Relaxed surfaces of Li4Ti2V3O10 (P-1)

Miller indices refer to the conventional cell with roughly a = 5.1 Å, b = 7.7 Å, c = 5.2 Å, alpha = 108.7°, beta = 80.6°, gamma = 109.1°. A slab's termination, or an adsorbate's site, needn't be the most stable one. Unless it was free, the lattice is the bulk crystal's, which may come from another functional.

A (121) slab with H added as an adsorbate (HLi32O80Ti16V24, net moment 1 μB), relaxed in r2SCAN+U with the first 38 atoms held:
153
Lattice="6.5808 0 0 -0.1433 26.599 0 0 0 21.1952" pbc="T T F"
O 3.503 3.328 5.951
O 3.437 16.627 6.018
O 2.221 0.608 6.131
O 4.718 5.917 6.129
O 6.08 8.608 6.079
O 2.172 13.92 6.147
O 6 21.895 6.132
O 5.866 2.203 6.213
Li 1.287 2.345 6.184
O 0.518 4.773 6.176
V 6.52 6.654 6.16
Li 5.299 10.629 6.16
O 0.739 11.105 6.182
Li 1.224 15.631 6.231
O 0.457 18.07 6.231
O 4.651 19.214 6.199
V 6.451 19.93 6.22
Li 5.233 23.942 6.179
O 0.679 24.385 6.165
V 4.014 1.398 6.332
Li 2.588 5.073 6.265
O 1.859 7.424 6.295
Li 3.896 7.839 6.266
O 3.098 10.011 6.258
V 2.43 12.054 6.27
O 5.798 15.497 6.256
Li 2.534 18.367 6.325
O 1.797 20.723 6.344
Li 3.829 21.109 6.325
O 3.044 23.29 6.31
V 2.355 25.362 6.271
O 4.338 25.845 6.333
Ti 5.161 4.033 6.379
Ti 1.235 9.32 6.399
O 4.423 12.543 6.353
V 3.948 14.689 6.378
Ti 5.097 17.315 6.443
Ti 1.142 22.596 6.424
O 0.067 6.643 8.137
Li 1.975 0.694 8.196
V 5.888 1.957 8.24
O 5.269 3.973 8.223
V 0.65 4.605 8.244
Ti 4.633 12.557 8.196
O -0.001 19.957 8.199
Ti 4.559 25.887 8.169
O 4.024 1.126 8.269
O 1.248 2.58 8.344
O 2.568 5.436 8.279
Li 4.649 6.012 8.344
O 3.809 7.982 8.274
O 1.296 9.224 8.26
V 3.28 9.925 8.302
O 2.682 11.886 8.268
Li 1.927 13.999 8.266
O 3.965 14.4 8.319
V 5.824 15.252 8.292
O 5.214 17.277 8.283
V 0.595 17.908 8.301
O 2.513 18.759 8.341
O 1.222 22.56 8.279
V 3.199 23.248 8.283
O 2.605 25.203 8.265
Ti 1.904 7.174 8.389
Li 5.885 8.568 8.434
O 5.194 10.683 8.431
Li 0.616 11.343 8.395
O 1.182 15.889 8.402
Li 4.574 19.265 8.438
Ti 1.826 20.479 8.449
O 3.735 21.342 8.363
Li 5.788 21.832 8.433
O 5.115 24.02 8.403
Li 0.541 24.614 8.378
O 6.361 26.536 8.425
O 6.422 13.229 8.466
Li 3.963 1.396 10.247
Ti 1.349 2.773 10.219
Li 5.188 3.971 10.223
O 6.03 1.95 10.338
O 0.683 4.505 10.349
O 1.967 7.308 10.286
V 3.899 8.031 10.339
O 3.321 10.02 10.298
Li 3.91 14.744 10.311
Ti 1.286 16.091 10.289
Li 5.128 17.29 10.306
O 1.943 20.698 10.339
O 3.254 23.355 10.284
Li 2.485 25.254 10.317
O 4.5 25.877 10.313
V 6.562 0.026 10.415
O 1.959 0.732 10.442
V 2.614 5.316 10.359
O 4.561 5.998 10.397
Li 2.594 11.937 10.356
O 4.586 12.522 10.383
O 5.973 15.247 10.377
O 0.615 17.822 10.392
V 2.529 18.679 10.438
O 5.737 22.167 10.427
O 0.433 24.697 10.449
O 3.194 3.298 10.504
O 5.817 8.818 10.506
Li 1.271 9.29 10.454
O 0.484 11.357 10.454
V 6.497 13.307 10.468
O 1.893 14.024 10.475
O 3.118 16.641 10.537
O 4.492 19.323 10.46
V 3.871 21.331 10.457
Li 1.198 22.556 10.481
Ti 5.051 23.989 10.529
Ti 5.157 10.647 10.595
Ti 4.656 5.954 12.222
Li 1.659 7.006 12.226
Ti 2.015 0.696 12.299
Ti 1.974 14 12.338
Ti 4.611 19.261 12.301
O 0.124 0.036 12.403
Li 5.88 2.03 12.381
O 1.373 2.598 12.374
Li 0.513 4.548 12.372
O 4.053 7.811 12.407
Li 5.867 15.43 12.417
O 1.337 15.911 12.409
Li 0.571 18.154 12.424
V 5.744 21.889 12.372
O 5.283 24.052 12.377
V 0.674 24.505 12.441
V 3.314 3.337 12.467
O 5.129 4.082 12.498
O 2.741 5.252 12.452
V 5.836 8.56 12.491
O 1.194 9.289 12.519
O 5.347 10.525 12.461
V 0.691 11.39 12.476
O 0.045 13.394 12.468
V 3.248 16.66 12.518
O 5.06 17.388 12.544
O 2.676 18.543 12.51
Li 1.869 20.88 12.501
O 3.896 21.09 12.479
Li 4.357 25.903 12.531
O 3.755 1.407 12.607
Li 4.44 12.786 12.551
O 3.72 14.734 12.587
O 0.971 22.682 12.569
O 2.341 25.521 12.566
O 6.352 6.672 12.705
O 2.502 12.289 12.691
O 6.271 19.969 12.736
H 2.048 9.148 12.945

A (121) slab with H added as an adsorbate (HLi32O80Ti16V24, net moment 1 μB), relaxed in r2SCAN+U with the first 38 atoms held:
153
Lattice="6.5808 0 0 -0.1433 26.599 0 0 0 21.1952" pbc="T T F"
O 3.503 3.328 5.951
O 3.437 16.627 6.018
O 2.221 0.608 6.131
O 4.718 5.917 6.129
O 6.08 8.608 6.079
O 2.172 13.92 6.147
O 6 21.895 6.132
O 5.866 2.203 6.213
Li 1.287 2.345 6.184
O 0.518 4.773 6.176
V 6.52 6.654 6.16
Li 5.299 10.629 6.16
O 0.739 11.105 6.182
Li 1.224 15.631 6.231
O 0.457 18.07 6.231
O 4.651 19.214 6.199
V 6.451 19.93 6.22
Li 5.233 23.942 6.179
O 0.679 24.385 6.165
V 4.014 1.398 6.332
Li 2.588 5.073 6.265
O 1.859 7.424 6.295
Li 3.896 7.839 6.266
O 3.098 10.011 6.258
V 2.43 12.054 6.27
O 5.798 15.497 6.256
Li 2.534 18.367 6.325
O 1.797 20.723 6.344
Li 3.829 21.109 6.325
O 3.044 23.29 6.31
V 2.355 25.362 6.271
O 4.338 25.845 6.333
Ti 5.161 4.033 6.379
Ti 1.235 9.32 6.399
O 4.423 12.543 6.353
V 3.948 14.689 6.378
Ti 5.097 17.315 6.443
Ti 1.142 22.596 6.424
O 0.061 6.652 8.139
Li 1.996 0.711 8.216
V 5.899 1.963 8.245
O 5.271 3.982 8.223
V 0.652 4.613 8.249
Ti 4.611 12.551 8.19
Li 1.903 13.973 8.231
O 0.001 19.944 8.195
Ti 4.574 25.876 8.183
O 4.038 1.122 8.269
O 2.565 5.446 8.297
Li 4.628 5.99 8.347
O 3.822 7.964 8.284
O 1.286 9.238 8.259
V 3.274 9.92 8.304
O 2.672 11.913 8.266
O 3.952 14.407 8.302
V 5.812 15.245 8.29
O 5.203 17.273 8.286
V 0.586 17.906 8.311
O 3.73 21.297 8.315
O 1.229 22.532 8.289
V 3.213 23.244 8.301
O 2.618 25.195 8.264
O 1.258 2.6 8.352
Ti 1.894 7.177 8.392
Li 5.876 8.529 8.4
O 5.203 10.698 8.437
Li 0.62 11.327 8.372
O 1.17 15.875 8.394
O 2.498 18.753 8.408
Li 4.572 19.305 8.432
Ti 1.836 20.488 8.444
O 5.134 24.006 8.417
Li 0.562 24.633 8.397
O 6.374 26.539 8.427
O 6.419 13.228 8.465
Li 5.811 21.87 8.477
Ti 1.365 2.805 10.232
Li 5.192 3.989 10.238
Li 3.991 1.419 10.262
O 6.053 1.965 10.343
O 0.683 4.537 10.35
O 1.971 7.382 10.291
V 3.896 8.065 10.313
O 3.318 10.028 10.331
Li 2.573 11.944 10.331
Li 3.867 14.704 10.255
Ti 1.197 16.044 10.274
Li 5.113 17.326 10.297
O 1.881 20.594 10.338
O 3.269 23.355 10.294
Li 2.542 25.265 10.316
O 4.53 25.873 10.317
V 0.004 0.035 10.42
O 1.985 0.754 10.428
V 2.593 5.381 10.387
O 4.544 6.055 10.395
Li 1.229 9.256 10.434
O 4.568 12.538 10.357
O 5.92 15.227 10.386
O 0.592 17.799 10.413
V 3.815 21.347 10.378
O 0.46 24.694 10.45
O 3.198 3.353 10.504
O 5.803 8.839 10.464
Ti 5.133 10.638 10.532
O 0.508 11.375 10.465
V 6.476 13.297 10.451
O 1.877 14.027 10.48
O 3.081 16.595 10.516
V 2.518 18.599 10.499
O 4.446 19.326 10.513
O 5.724 22.161 10.497
Li 1.193 22.557 10.51
Ti 5.104 23.958 10.571
Ti 4.643 5.972 12.225
Ti 2.053 0.704 12.283
O 4.025 7.84 12.347
Ti 1.938 14.001 12.34
Ti 4.573 19.224 12.348
Li 1.437 20.51 12.311
O 0.184 0.061 12.399
Li 5.956 2.133 12.373
O 1.423 2.607 12.371
Li 0.619 4.872 12.363
Li 2.035 7.625 12.419
O 5.378 10.657 12.409
V 0.771 11.217 12.447
O 0.049 13.25 12.439
Li 5.731 15.394 12.421
O 1.207 15.851 12.386
V 3.14 16.669 12.432
O 5.376 24.107 12.437
V 0.775 24.494 12.435
V 3.332 3.354 12.476
O 5.141 4.12 12.483
O 2.76 5.27 12.471
V 5.885 8.582 12.459
Li 4.436 12.53 12.547
O 5.052 17.437 12.514
Li 0.437 17.954 12.456
O 3.812 21.263 12.51
O 1.179 22.686 12.547
Li 4.446 25.965 12.516
O 3.796 1.436 12.577
O 1.07 9.359 12.569
O 2.432 12.211 12.59
O 2.62 18.613 12.575
V 5.807 22.018 12.558
O 2.418 25.536 12.555
O 6.319 6.721 12.721
O 3.642 14.745 12.683
O 6.179 19.977 12.819
H 3.112 21.87 12.811

A (121) slab with H added as an adsorbate (HLi32O80Ti16V24, net moment 1 μB), relaxed in r2SCAN+U with the first 38 atoms held:
153
Lattice="6.5808 0 0 -0.1433 26.599 0 0 0 21.1952" pbc="T T F"
O 3.503 3.328 5.951
O 3.437 16.627 6.018
O 2.221 0.608 6.131
O 4.718 5.917 6.129
O 6.08 8.608 6.079
O 2.172 13.92 6.147
O 6 21.895 6.132
O 5.866 2.203 6.213
Li 1.287 2.345 6.184
O 0.518 4.773 6.176
V 6.52 6.654 6.16
Li 5.299 10.629 6.16
O 0.739 11.105 6.182
Li 1.224 15.631 6.231
O 0.457 18.07 6.231
O 4.651 19.214 6.199
V 6.451 19.93 6.22
Li 5.233 23.942 6.179
O 0.679 24.385 6.165
V 4.014 1.398 6.332
Li 2.588 5.073 6.265
O 1.859 7.424 6.295
Li 3.896 7.839 6.266
O 3.098 10.011 6.258
V 2.43 12.054 6.27
O 5.798 15.497 6.256
Li 2.534 18.367 6.325
O 1.797 20.723 6.344
Li 3.829 21.109 6.325
O 3.044 23.29 6.31
V 2.355 25.362 6.271
O 4.338 25.845 6.333
Ti 5.161 4.033 6.379
Ti 1.235 9.32 6.399
O 4.423 12.543 6.353
V 3.948 14.689 6.378
Ti 5.097 17.315 6.443
Ti 1.142 22.596 6.424
O 0.061 6.644 8.136
Li 1.985 0.727 8.217
V 5.892 1.965 8.242
O 5.266 3.974 8.223
V 0.647 4.612 8.248
Ti 4.619 12.559 8.19
O -0.001 19.962 8.206
Ti 4.563 25.903 8.167
O 4.026 1.13 8.274
O 2.557 5.443 8.299
Li 4.628 6.007 8.345
O 3.815 7.961 8.268
O 1.288 9.229 8.258
V 3.276 9.916 8.295
O 2.677 11.892 8.262
Li 1.919 13.985 8.258
O 3.958 14.401 8.312
V 5.821 15.238 8.296
O 5.208 17.27 8.285
V 0.589 17.902 8.309
O 1.228 22.56 8.281
V 3.205 23.251 8.279
O 2.612 25.199 8.265
O 1.243 2.593 8.355
Ti 1.895 7.183 8.395
Li 5.877 8.553 8.404
O 5.198 10.682 8.419
Li 0.619 11.336 8.372
O 1.17 15.882 8.419
O 2.508 18.759 8.362
O 3.74 21.341 8.378
Li 5.787 21.832 8.429
O 5.12 24.021 8.401
Li 0.55 24.641 8.369
O 6.365 26.541 8.421
O 6.427 13.22 8.454
Li 4.569 19.244 8.452
Ti 1.826 20.479 8.461
Ti 1.354 2.81 10.24
Li 5.187 4.027 10.238
Li 3.979 1.461 10.262
O 6.032 1.956 10.341
O 1.962 7.367 10.288
V 3.893 8.05 10.305
O 3.316 10.016 10.305
Li 2.578 11.926 10.336
O 4.578 12.519 10.34
Li 3.909 14.688 10.326
Ti 1.3 16.056 10.307
Li 5.091 17.234 10.297
O 3.273 23.347 10.279
Li 2.503 25.271 10.321
O 4.511 25.876 10.309
V 6.569 0.045 10.413
O 1.965 0.741 10.424
O 0.666 4.534 10.353
V 2.583 5.371 10.388
O 4.537 6.029 10.399
Li 1.222 9.27 10.425
O 0.498 11.347 10.446
V 6.486 13.302 10.445
O 5.938 15.216 10.387
O 0.609 17.792 10.41
O 1.96 20.71 10.351
O 5.756 22.16 10.432
Li 1.189 22.608 10.429
O 0.445 24.695 10.437
O 3.184 3.336 10.506
O 5.798 8.821 10.456
Ti 5.137 10.637 10.528
O 1.89 14.008 10.454
V 2.501 18.658 10.458
O 4.478 19.293 10.495
V 3.9 21.32 10.473
Ti 5.062 24.008 10.508
O 3.097 16.624 10.554
Ti 4.631 5.984 12.234
Ti 2.044 0.71 12.278
Ti 1.99 13.963 12.318
Ti 4.41 19.136 12.33
O 0.149 0 12.393
Li 5.944 2.206 12.368
O 1.389 2.573 12.366
Li 0.629 4.937 12.367
Li 2.048 7.677 12.42
O 4.01 7.821 12.355
V 5.881 8.587 12.446
O 5.362 10.618 12.399
V 0.768 11.216 12.431
O 0.064 13.195 12.422
Li 5.783 15.355 12.42
O 1.247 15.778 12.397
Li 0.498 17.943 12.382
Li 1.981 21.041 12.448
V 5.739 21.982 12.385
O 5.287 24.057 12.362
V 0.695 24.556 12.434
V 3.323 3.361 12.481
O 5.118 4.098 12.493
O 2.737 5.247 12.473
O 2.433 12.138 12.543
Li 4.447 12.602 12.524
O 3.947 21.091 12.508
O 2.372 25.518 12.546
Li 4.393 25.953 12.509
O 3.771 1.406 12.575
O 1.055 9.331 12.563
O 3.732 14.55 12.601
V 3.213 16.572 12.589
O 2.615 18.595 12.553
O 0.97 22.711 12.625
O 6.3 6.698 12.723
O 5.117 17.432 12.66
O 6.326 19.977 12.893
H -0.022 19.908 13.825

A (121) slab with H added as an adsorbate (HLi32O80Ti16V24, net moment 1 μB), relaxed in r2SCAN+U with the first 38 atoms held:
153
Lattice="6.5808 0 0 -0.1433 26.599 0 0 0 21.1952" pbc="T T F"
O 3.503 3.328 5.951
O 3.437 16.627 6.018
O 2.221 0.608 6.131
O 4.718 5.917 6.129
O 6.08 8.608 6.079
O 2.172 13.92 6.147
O 6 21.895 6.132
O 5.866 2.203 6.213
Li 1.287 2.345 6.184
O 0.518 4.773 6.176
V 6.52 6.654 6.16
Li 5.299 10.629 6.16
O 0.739 11.105 6.182
Li 1.224 15.631 6.231
O 0.457 18.07 6.231
O 4.651 19.214 6.199
V 6.451 19.93 6.22
Li 5.233 23.942 6.179
O 0.679 24.385 6.165
V 4.014 1.398 6.332
Li 2.588 5.073 6.265
O 1.859 7.424 6.295
Li 3.896 7.839 6.266
O 3.098 10.011 6.258
V 2.43 12.054 6.27
O 5.798 15.497 6.256
Li 2.534 18.367 6.325
O 1.797 20.723 6.344
Li 3.829 21.109 6.325
O 3.044 23.29 6.31
V 2.355 25.362 6.271
O 4.338 25.845 6.333
Ti 5.161 4.033 6.379
Ti 1.235 9.32 6.399
O 4.423 12.543 6.353
V 3.948 14.689 6.378
Ti 5.097 17.315 6.443
Ti 1.142 22.596 6.424
O 0.061 6.654 8.138
Li 1.987 0.712 8.212
V 5.891 1.966 8.244
O 5.267 3.987 8.223
V 0.648 4.616 8.248
Ti 4.617 12.551 8.187
Li 1.918 13.969 8.233
O 0.003 19.942 8.199
Ti 4.558 25.875 8.183
O 4.031 1.125 8.269
O 2.563 5.445 8.296
Li 4.626 5.989 8.345
O 3.823 7.963 8.282
O 1.288 9.239 8.258
V 3.278 9.918 8.301
O 2.678 11.912 8.264
O 3.966 14.407 8.302
V 5.834 15.242 8.298
O 5.207 17.262 8.283
V 0.589 17.901 8.307
O 3.734 21.295 8.33
O 1.221 22.538 8.29
V 3.21 23.236 8.305
O 2.61 25.199 8.267
O 1.25 2.604 8.35
Ti 1.893 7.176 8.389
Li 5.874 8.527 8.395
O 5.207 10.694 8.433
Li 0.622 11.319 8.366
O 6.432 13.22 8.45
O 1.196 15.876 8.393
O 2.494 18.758 8.373
Li 4.561 19.3 8.405
O 5.127 24.007 8.426
Li 0.552 24.642 8.391
O 6.359 26.545 8.428
Ti 1.833 20.501 8.467
Li 5.807 21.868 8.471
Ti 1.349 2.812 10.229
Li 5.181 3.988 10.233
Li 3.973 1.426 10.255
O 6.038 1.977 10.34
O 0.674 4.547 10.347
O 1.97 7.384 10.287
V 3.895 8.065 10.311
O 3.324 10.029 10.327
Li 2.575 11.919 10.314
O 4.581 12.539 10.346
Li 3.906 14.677 10.284
Ti 1.286 16.058 10.265
Li 5.107 17.284 10.277
O 3.26 23.341 10.309
Li 2.517 25.26 10.327
O 4.51 25.876 10.318
V 6.567 0.042 10.418
O 1.966 0.768 10.432
V 2.586 5.385 10.385
O 4.539 6.055 10.392
Li 1.227 9.244 10.428
V 6.493 13.301 10.424
O 5.97 15.231 10.398
O 0.601 17.794 10.409
O 1.893 20.665 10.36
V 3.847 21.327 10.396
O 3.185 3.359 10.506
O 5.803 8.837 10.461
Ti 5.141 10.638 10.526
O 0.514 11.367 10.461
O 1.896 14.01 10.458
V 2.503 18.648 10.454
O 4.475 19.287 10.482
O 5.736 22.164 10.511
Li 1.154 22.611 10.493
O 0.442 24.712 10.457
O 3.116 16.603 10.559
Ti 5.071 23.96 10.567
Ti 4.638 5.975 12.223
Ti 2.034 0.733 12.286
O 4.021 7.841 12.346
Ti 1.957 13.946 12.311
Ti 4.406 19.226 12.308
O 0.15 0.084 12.404
Li 5.93 2.128 12.373
O 1.402 2.631 12.374
Li 0.605 4.853 12.361
Li 2.025 7.597 12.413
O 5.389 10.658 12.406
V 0.776 11.19 12.44
O 0.082 13.258 12.429
Li 5.859 15.333 12.422
O 1.327 15.832 12.424
Li 0.468 17.96 12.367
Li 1.987 21.15 12.431
O 5.309 24.115 12.426
V 3.319 3.368 12.476
O 5.13 4.123 12.486
O 2.751 5.284 12.471
V 5.88 8.575 12.455
Li 4.447 12.564 12.523
V 3.271 16.561 12.525
O 2.649 18.463 12.539
O 3.909 21.026 12.504
V 0.704 24.574 12.452
Li 4.388 25.964 12.506
O 3.778 1.451 12.579
O 1.071 9.341 12.566
O 2.446 12.171 12.581
O 3.708 14.645 12.618
O 5.041 17.356 12.604
V 5.763 22.034 12.574
O 1.086 22.792 12.608
O 2.379 25.571 12.57
O 6.315 6.718 12.722
O 6.297 19.891 12.984
H 6.462 19.767 13.925

A (121) slab with H added as an adsorbate (HLi32O80Ti16V24, net moment 1 μB), relaxed in r2SCAN+U with the first 38 atoms held:
153
Lattice="6.5808 0 0 -0.1433 26.599 0 0 0 21.1952" pbc="T T F"
O 3.503 3.328 5.951
O 3.437 16.627 6.018
O 2.221 0.608 6.131
O 4.718 5.917 6.129
O 6.08 8.608 6.079
O 2.172 13.92 6.147
O 6 21.895 6.132
O 5.866 2.203 6.213
Li 1.287 2.345 6.184
O 0.518 4.773 6.176
V 6.52 6.654 6.16
Li 5.299 10.629 6.16
O 0.739 11.105 6.182
Li 1.224 15.631 6.231
O 0.457 18.07 6.231
O 4.651 19.214 6.199
V 6.451 19.93 6.22
Li 5.233 23.942 6.179
O 0.679 24.385 6.165
V 4.014 1.398 6.332
Li 2.588 5.073 6.265
O 1.859 7.424 6.295
Li 3.896 7.839 6.266
O 3.098 10.011 6.258
V 2.43 12.054 6.27
O 5.798 15.497 6.256
Li 2.534 18.367 6.325
O 1.797 20.723 6.344
Li 3.829 21.109 6.325
O 3.044 23.29 6.31
V 2.355 25.362 6.271
O 4.338 25.845 6.333
Ti 5.161 4.033 6.379
Ti 1.235 9.32 6.399
O 4.423 12.543 6.353
V 3.948 14.689 6.378
Ti 5.097 17.315 6.443
Ti 1.142 22.596 6.424
O 0.06 6.644 8.137
Li 1.984 0.72 8.221
V 5.887 1.96 8.245
O 5.264 3.973 8.223
V 0.645 4.608 8.25
Ti 4.615 12.553 8.193
Li 1.921 13.977 8.25
O 0.013 19.954 8.199
Ti 4.562 25.891 8.172
O 4.024 1.123 8.274
O 2.556 5.44 8.299
Li 4.627 6 8.348
O 3.816 7.956 8.276
O 1.287 9.229 8.258
V 3.275 9.915 8.301
O 2.675 11.9 8.264
O 3.958 14.404 8.311
V 5.82 15.237 8.292
O 5.259 17.291 8.279
V 0.638 17.927 8.339
O 3.73 21.326 8.343
O 1.225 22.539 8.283
V 3.202 23.251 8.29
O 2.605 25.193 8.264
O 1.24 2.587 8.363
Ti 1.894 7.178 8.393
Li 5.877 8.543 8.404
O 5.2 10.687 8.427
Li 0.62 11.33 8.376
O 1.163 15.887 8.417
O 2.533 18.762 8.359
Li 4.605 19.268 8.448
Ti 1.836 20.51 8.441
Li 5.785 21.863 8.441
O 5.115 24.01 8.4
Li 0.543 24.638 8.39
O 6.36 26.534 8.43
O 6.422 13.222 8.46
Ti 1.344 2.8 10.247
Li 5.178 4.009 10.241
Li 3.968 1.437 10.268
O 6.027 1.949 10.346
O 1.964 7.365 10.288
V 3.892 8.049 10.31
O 3.317 10.014 10.319
Li 2.577 11.929 10.336
O 4.572 12.52 10.347
Li 3.91 14.695 10.343
Ti 1.301 16.015 10.316
Li 5.079 17.209 10.342
O 1.926 20.637 10.31
O 3.251 23.339 10.284
Li 2.492 25.259 10.328
O 4.501 25.864 10.313
V 6.559 0.033 10.425
O 1.956 0.731 10.434
O 0.663 4.526 10.356
V 2.579 5.364 10.39
O 4.532 6.027 10.4
Li 1.225 9.259 10.434
O 5.936 15.215 10.374
O 0.643 17.795 10.406
V 2.483 18.584 10.403
O 4.402 19.269 10.438
V 3.858 21.312 10.444
O 5.73 22.151 10.432
O 0.429 24.682 10.446
O 3.178 3.328 10.512
O 5.796 8.821 10.458
Ti 5.137 10.633 10.534
O 0.503 11.352 10.455
V 6.474 13.297 10.452
O 1.874 14.002 10.465
O 3.078 16.596 10.5
Li 1.198 22.567 10.498
Ti 5.051 23.992 10.54
Ti 4.63 5.969 12.234
Ti 2.03 0.688 12.289
Ti 1.965 13.971 12.334
Ti 4.648 19.2 12.284
Li 5.933 2.176 12.381
O 1.385 2.569 12.372
Li 0.62 4.918 12.371
Li 2.041 7.652 12.426
O 4.012 7.817 12.352
O 5.377 10.625 12.404
V 0.778 11.211 12.44
O 0.063 13.192 12.425
Li 5.786 15.482 12.431
O 1.236 15.785 12.359
O 2.658 18.52 12.372
V 5.751 21.872 12.358
O 5.284 24.033 12.375
V 0.685 24.51 12.439
O -0.006 26.593 12.401
V 3.309 3.348 12.484
O 5.113 4.091 12.49
O 2.731 5.241 12.474
V 5.882 8.579 12.451
Li 4.467 12.597 12.535
O 3.696 14.678 12.518
O 5.102 17.4 12.487
Li 0.555 18.095 12.488
Li 1.882 20.842 12.511
O 3.922 21.059 12.476
O 2.357 25.501 12.546
Li 4.384 25.938 12.538
O 3.76 1.399 12.582
O 1.062 9.331 12.562
O 2.447 12.172 12.569
O 0.958 22.658 12.559
O 6.301 6.692 12.719
V 3.186 16.612 12.69
O 6.297 19.951 12.658
H 3.052 16.644 14.387

A (121) slab with H added as an adsorbate (HLi32O80Ti16V24, net moment 1 μB), relaxed in r2SCAN+U with the first 38 atoms held:
153
Lattice="6.5808 0 0 -0.1433 26.599 0 0 0 21.1952" pbc="T T F"
O 3.503 3.328 5.951
O 3.437 16.627 6.018
O 2.221 0.608 6.131
O 4.718 5.917 6.129
O 6.08 8.608 6.079
O 2.172 13.92 6.147
O 6 21.895 6.132
O 5.866 2.203 6.213
Li 1.287 2.345 6.184
O 0.518 4.773 6.176
V 6.52 6.654 6.16
Li 5.299 10.629 6.16
O 0.739 11.105 6.182
Li 1.224 15.631 6.231
O 0.457 18.07 6.231
O 4.651 19.214 6.199
V 6.451 19.93 6.22
Li 5.233 23.942 6.179
O 0.679 24.385 6.165
V 4.014 1.398 6.332
Li 2.588 5.073 6.265
O 1.859 7.424 6.295
Li 3.896 7.839 6.266
O 3.098 10.011 6.258
V 2.43 12.054 6.27
O 5.798 15.497 6.256
Li 2.534 18.367 6.325
O 1.797 20.723 6.344
Li 3.829 21.109 6.325
O 3.044 23.29 6.31
V 2.355 25.362 6.271
O 4.338 25.845 6.333
Ti 5.161 4.033 6.379
Ti 1.235 9.32 6.399
O 4.423 12.543 6.353
V 3.948 14.689 6.378
Ti 5.097 17.315 6.443
Ti 1.142 22.596 6.424
O 0.06 6.643 8.137
Li 1.985 0.72 8.222
V 5.888 1.96 8.244
O 5.264 3.972 8.223
V 0.644 4.608 8.249
Ti 4.617 12.552 8.194
Li 1.92 13.976 8.249
O 0.012 19.955 8.2
Ti 4.565 25.894 8.171
O 4.025 1.122 8.275
O 2.556 5.438 8.298
Li 4.626 6 8.347
O 3.817 7.954 8.273
O 1.288 9.228 8.258
V 3.275 9.912 8.301
O 2.675 11.898 8.264
O 3.958 14.405 8.31
V 5.819 15.237 8.292
O 5.26 17.293 8.278
V 0.638 17.928 8.342
O 3.728 21.33 8.347
O 1.224 22.539 8.283
V 3.201 23.256 8.287
O 2.605 25.192 8.265
O 1.241 2.587 8.363
Ti 1.894 7.177 8.393
Li 5.877 8.541 8.403
O 5.2 10.686 8.425
Li 0.624 11.332 8.378
O 1.161 15.889 8.419
O 2.53 18.763 8.357
Ti 1.834 20.512 8.439
Li 5.784 21.871 8.44
O 5.115 24.009 8.398
Li 0.544 24.638 8.389
O 6.362 26.533 8.428
O 6.423 13.224 8.461
Li 4.608 19.269 8.451
Ti 1.346 2.801 10.246
Li 5.178 4.011 10.241
Li 3.968 1.439 10.268
O 6.027 1.947 10.345
O 1.962 7.364 10.287
V 3.89 8.049 10.306
O 3.315 10.013 10.318
Li 2.575 11.926 10.336
O 4.571 12.517 10.343
Li 3.906 14.678 10.347
Ti 1.306 16.009 10.318
Li 5.076 17.201 10.343
O 1.927 20.636 10.308
O 3.253 23.338 10.281
Li 2.496 25.262 10.33
O 4.502 25.863 10.311
V 6.56 0.033 10.425
O 1.957 0.728 10.433
O 0.663 4.527 10.355
V 2.579 5.364 10.388
O 4.531 6.026 10.398
Li 1.224 9.257 10.435
O 5.939 15.214 10.377
O 0.636 17.791 10.41
V 2.474 18.585 10.402
O 4.4 19.269 10.439
V 3.857 21.314 10.447
O 5.728 22.148 10.429
O 0.429 24.679 10.444
O 3.179 3.327 10.512
O 5.794 8.821 10.456
Ti 5.135 10.63 10.532
O 0.502 11.352 10.453
V 6.477 13.295 10.456
O 1.872 14.001 10.466
O 3.077 16.597 10.498
Li 1.198 22.564 10.503
Ti 5.054 23.994 10.539
Ti 4.627 5.969 12.232
Ti 2.032 0.687 12.288
O 4.009 7.816 12.348
Ti 1.992 13.965 12.344
Ti 4.626 19.22 12.283
Li 5.937 2.183 12.38
O 1.386 2.564 12.371
Li 0.623 4.93 12.369
Li 2.041 7.657 12.424
O 5.371 10.625 12.402
V 0.768 11.213 12.439
O 0.06 13.198 12.425
Li 5.769 15.441 12.434
O 1.264 15.8 12.356
O 2.642 18.559 12.383
V 5.749 21.874 12.357
O 5.286 24.029 12.375
V 0.689 24.507 12.438
O -0.006 26.588 12.4
V 3.309 3.347 12.486
O 5.11 4.09 12.49
O 2.728 5.238 12.472
V 5.88 8.582 12.454
Li 4.464 12.596 12.525
O 3.706 14.638 12.496
O 5.048 17.39 12.505
Li 0.555 18.104 12.496
Li 1.869 20.813 12.511
O 3.913 21.064 12.475
O 2.359 25.497 12.544
Li 4.389 25.949 12.538
O 3.761 1.394 12.581
O 1.06 9.334 12.558
O 2.444 12.161 12.563
O 0.96 22.653 12.555
O 6.297 6.691 12.72
V 3.183 16.638 12.679
O 6.283 19.943 12.667
H 3.007 16.512 14.36
